Relaxed structures: Fm-3m ScB12(111) on Fddd TiGe2(010)

1 cell of ScB12(111) on 1 of TiGe2(010), with [1-10] along [100]; the film is strained by −3.5% and −4.1% in the plane and +0.4% along its normal. The learned potential PET-MAD placed the film on the substrate, for up to three pairs of terminations. DFT then relaxed up to 6 Å on each side of the interface, with the rest of the substrate held and the rest of the film rigid, and the same atoms of each slab alone.

The interface (36 B, 12 Ge, 3 Sc and 6 Ti atoms), relaxed in r2SCAN+rVV10:
57
Lattice="5.0156 0 0 2.5078 4.3698 0 0 0 38.4" pbc="T T F"
Ge 3.773 2.191 6.88
Ti 0.006 0.001 7.594
Ge 1.263 2.184 8.091
Ge 5.019 4.365 8.701
Ti 3.761 2.184 9.649
Ge 0.002 0 10.321
Ge 6.267 2.185 10.962
Ti 2.507 0.002 11.687
Ge 3.762 2.185 12.42
Ge 0 0 13.149
Ti 1.261 2.185 13.88
Ge 5.017 4.367 14.569
Ge 3.763 2.185 15.322
Ti 5.025 0.028 16.082
Ge 1.375 2.138 16.603
Ge 5.104 4.176 17.331
Ti 3.346 2.142 18.417
Ge 0.479 0.54 18.731
B 2.296 0.627 20.097
B 1.492 2.07 20.098
B 4.829 2.091 20.188
B 2.293 3.52 20.229
B 3.998 3.531 20.207
B 3.959 0.622 20.268
B 2.317 1.577 21.646
B 4.06 1.61 21.705
B 3.164 3.104 21.702
Sc 5.682 3.557 22.405
B 1.548 1.132 23.078
B 4.84 1.154 23.103
B 3.174 4.012 23.101
B 2.371 0.641 24.541
B 3.998 0.633 24.542
B 1.524 2.119 24.543
B 4.839 2.113 24.549
B 2.339 3.529 24.546
B 4.038 3.531 24.548
B 1.541 0.144 25.994
B 4.835 0.14 25.991
B 5.693 1.637 25.995
Sc 3.186 2.096 26.689
B 5.695 2.556 27.385
B 4.837 4.054 27.381
B 6.554 4.052 27.377
B 2.332 0.652 28.833
B 4.034 0.654 28.827
B 1.525 2.066 28.833
B 4.843 2.066 28.828
B 2.372 3.543 28.818
B 3.996 3.542 28.818
B 3.187 0.16 30.285
B 4.846 3.058 30.275
B 6.542 3.062 30.279
Sc 0.675 0.636 30.803
B 3.191 1.177 31.583
B 2.393 2.556 31.584
B 3.983 2.558 31.587

The strained slab of Fm-3m ScB12(111) alone (36 B and 3 Sc atoms), relaxed in r2SCAN+rVV10:
39
Lattice="5.0156 0 0 2.5078 4.3698 0 0 0 25.6" pbc="T T F"
B 1.981 0.909 7.008
B 3.787 3.778 7.018
B 3.678 0.895 7.297
B 7.101 3.931 7.29
B 4.674 2.472 7.39
B 1.415 2.405 7.559
B 2.374 1.453 8.638
B 2.997 3.119 8.605
B 4.067 1.709 8.79
Sc 5.644 3.626 9.547
B 1.555 1.05 10.117
B 3.086 3.998 10.1
B 4.849 1.195 10.154
B 2.346 0.646 11.577
B 3.973 0.638 11.579
B 1.499 2.124 11.579
B 4.814 2.118 11.585
B 2.315 3.534 11.582
B 4.013 3.535 11.584
B 1.516 0.149 13.03
B 4.81 0.145 13.027
B 5.668 1.642 13.032
Sc 3.162 2.101 13.725
B 5.67 2.561 14.421
B 4.812 4.059 14.417
B 6.529 4.057 14.413
B 2.307 0.657 15.869
B 4.01 0.659 15.863
B 1.5 2.071 15.869
B 4.818 2.071 15.864
B 2.347 3.548 15.854
B 3.972 3.547 15.854
B 3.162 0.165 17.322
B 4.821 3.063 17.311
B 6.517 3.067 17.315
Sc 0.651 0.641 17.84
B 3.166 1.182 18.619
B 2.368 2.561 18.621
B 3.959 2.563 18.624

The interface (36 B, 12 Ge, 3 Sc and 6 Ti atoms), relaxed in r2SCAN+rVV10:
57
Lattice="5.0156 0 0 2.5078 4.3698 0 0 0 38.4" pbc="T T F"
Ge 3.773 2.191 6.818
Ti 0.006 0.001 7.532
Ge 1.263 2.184 8.029
Ge 5.019 4.365 8.639
Ti 3.761 2.184 9.587
Ge 0.002 0 10.259
Ge 6.267 2.185 10.9
Ti 2.507 0.002 11.624
Ge 3.762 2.185 12.358
Ge 0 0 13.087
Ti 6.244 2.195 13.847
Ge 2.49 0.018 14.522
Ge 3.736 2.205 15.21
Ti 4.977 0.009 15.904
Ge 6.24 2.19 16.612
Ge 4.983 4.363 17.585
Ti 3.713 2.149 17.985
Ge 0.007 0.012 18.573
B 2.475 1.191 19.815
B 1.942 2.779 19.812
B 5.731 1.52 19.886
Sc 4.242 3.29 20.79
B 3.286 0.699 21.252
B 4.989 0.989 21.335
B 6.859 3.706 21.274
B 3.452 1.786 22.647
B 0.883 0.338 22.737
B 2.621 3.196 22.726
B 5.933 3.264 22.733
B 2.506 0.348 22.762
B 5.13 1.846 22.815
B 4.232 1.331 24.195
B 2.54 4.151 24.186
B 5.832 4.238 24.2
Sc 1.688 1.774 24.899
B 4.2 2.235 25.598
B 3.336 3.728 25.596
B 5.054 3.735 25.592
B 0.833 0.334 27.047
B 2.534 0.341 27.042
B 3.349 1.75 27.044
B 5.048 1.752 27.046
B 2.5 3.225 27.041
B 5.889 3.232 27.04
B 3.336 2.737 28.461
B 5.059 2.735 28.511
B 4.214 4.226 28.509
Sc 4.202 0.325 29.078
B 2.51 2.252 29.807
B 1.73 0.737 29.964
B 5.822 2.319 29.97
B 0.499 0.145 31.247
B 3.001 1.481 31.247
B 2.071 3.112 31.207
B 4.675 1.61 31.292
B 2.111 0.123 31.647
B 5.475 3.023 31.633

The strained slab of Fm-3m ScB12(111) alone (36 B and 3 Sc atoms), relaxed in r2SCAN+rVV10:
39
Lattice="5.0156 0 0 2.5078 4.3698 0 0 0 25.6" pbc="T T F"
B 0.815 1.325 6.85
B 2.383 1.338 7.034
B 6.567 2.712 7.026
Sc 4.115 3.262 7.566
B 4.945 0.807 8.141
B 3.289 0.898 8.323
B 6.641 3.723 8.314
B 0.664 0.228 9.591
B 2.299 0.243 9.645
B 4.786 1.759 9.574
B 5.619 3.171 9.642
B 3.092 1.718 9.872
B 2.275 3.143 9.867
B 5.74 4.185 11.11
B 4.143 1.329 11.177
B 2.479 4.238 11.178
Sc 1.615 1.794 11.878
B 4.127 2.255 12.577
B 3.263 3.748 12.574
B 4.981 3.755 12.571
B 0.76 0.354 14.026
B 2.461 0.361 14.02
B 3.276 1.77 14.023
B 4.975 1.772 14.025
B 2.427 3.245 14.019
B 5.816 3.252 14.018
B 3.263 2.757 15.44
B 4.986 2.755 15.489
B 4.141 4.245 15.488
Sc 4.129 0.345 16.057
B 2.437 2.272 16.786
B 1.657 0.757 16.943
B 5.749 2.339 16.948
B 0.426 0.165 18.226
B 2.928 1.501 18.226
B 1.998 3.132 18.185
B 4.602 1.63 18.271
B 2.038 0.143 18.625
B 5.402 3.043 18.611
